Relaxed structures: R-3m AgScO2(0001) on P-4m2 InGaP2(112) [zincblende (110)]

10 cells of AgScO2(0001) on 2 of InGaP2(112), with [1-100] along [1-10]; the film is strained by +1.7% and +0.3% in the plane and −0.3% along its normal. The learned potential PET-MAD placed the film on the substrate, for up to three pairs of terminations. DFT then relaxed up to 6 Å on each side of the interface, with the rest of the substrate held and the rest of the film rigid, and the same atoms of each slab alone.

The strained slab of R-3m AgScO2(0001) alone (30 Ag, 60 O and 30 Sc atoms), relaxed in r2SCAN+rVV10:
120
Lattice="5.6352 0 0 0 16.0437 0 0 0 30.24" pbc="T T F"
Ag 2.467 1.421 6.496
Ag 2.467 4.63 6.496
Ag 2.467 7.839 6.496
Ag 2.466 11.048 6.496
Ag 2.466 14.256 6.496
O 3.519 3.026 7.874
O 3.519 6.234 7.874
O 3.519 9.443 7.874
O 3.519 12.652 7.874
O 3.519 15.861 7.874
O 0.754 1.421 7.976
O 0.754 4.63 7.976
O 0.754 7.839 7.976
O 0.754 11.048 7.976
O 0.754 14.256 7.976
Sc 4.511 1.421 8.882
Sc 4.511 4.63 8.882
Sc 4.511 7.839 8.882
Sc 4.511 11.048 8.882
Sc 4.511 14.256 8.882
Sc 1.642 3.026 9.043
Sc 1.642 6.234 9.043
Sc 1.642 9.443 9.043
Sc 1.642 12.652 9.043
Sc 1.642 15.861 9.043
O 2.65 1.421 9.974
O 5.391 3.026 9.959
O 2.65 4.63 9.974
O 5.391 6.234 9.959
O 2.65 7.839 9.974
O 5.391 9.443 9.959
O 2.65 11.048 9.974
O 5.391 12.652 9.959
O 2.65 14.256 9.974
O 5.391 15.861 9.959
Ag 2.603 1.42 12.033
Ag 5.42 3.024 12.033
Ag 2.603 4.628 12.033
Ag 5.42 6.233 12.033
Ag 2.603 7.837 12.033
Ag 5.42 9.441 12.033
Ag 2.603 11.046 12.033
Ag 5.42 12.65 12.033
Ag 2.603 14.255 12.033
Ag 5.42 15.859 12.033
O 2.6 1.419 14.101
O 5.417 3.024 14.101
O 2.6 4.628 14.101
O 5.417 6.233 14.101
O 2.6 7.837 14.101
O 5.417 9.441 14.101
O 2.6 11.046 14.101
O 5.417 12.65 14.101
O 2.6 14.255 14.101
O 5.417 15.859 14.101
Sc 0.724 1.419 15.119
Sc 3.542 3.023 15.119
Sc 0.724 4.628 15.119
Sc 3.542 6.232 15.119
Sc 0.724 7.837 15.119
Sc 3.542 9.441 15.119
Sc 0.724 11.045 15.119
Sc 3.542 12.65 15.119
Sc 0.724 14.254 15.119
Sc 3.542 15.859 15.119
O 4.484 1.418 16.138
O 1.667 3.023 16.138
O 4.484 4.627 16.138
O 1.667 6.231 16.138
O 4.484 7.836 16.138
O 1.667 9.44 16.138
O 4.484 11.045 16.138
O 1.667 12.649 16.138
O 4.484 14.253 16.138
O 1.667 15.858 16.138
Ag 4.481 1.42 18.205
Ag 1.664 3.024 18.205
Ag 4.481 4.628 18.205
Ag 1.664 6.233 18.205
Ag 4.481 7.837 18.205
Ag 1.664 9.441 18.205
Ag 4.481 11.046 18.205
Ag 1.664 12.65 18.205
Ag 4.481 14.255 18.205
Ag 1.664 15.859 18.205
O 4.442 1.422 20.259
O 1.684 3.027 20.268
O 4.442 4.631 20.259
O 1.684 6.236 20.268
O 4.442 7.84 20.259
O 1.684 9.444 20.268
O 4.442 11.049 20.259
O 1.684 12.653 20.268
O 4.442 14.257 20.259
O 1.684 15.862 20.268
Sc 5.44 3.029 21.209
Sc 5.44 6.238 21.209
Sc 5.44 9.447 21.209
Sc 5.44 12.655 21.209
Sc 5.44 15.864 21.209
Sc 2.574 1.423 21.335
Sc 2.574 4.631 21.335
Sc 2.574 7.84 21.335
Sc 2.574 11.049 21.335
Sc 2.574 14.258 21.335
O 0.709 1.423 22.253
O 3.558 3.027 22.341
O 0.709 4.631 22.253
O 3.558 6.236 22.341
O 0.709 7.84 22.253
O 3.558 9.445 22.341
O 0.709 11.049 22.253
O 3.558 12.653 22.341
O 0.709 14.258 22.253
O 3.558 15.862 22.341
Ag 4.595 1.42 23.708
Ag 4.595 4.629 23.708
Ag 4.595 7.837 23.708
Ag 4.595 11.046 23.708
Ag 4.595 14.255 23.708
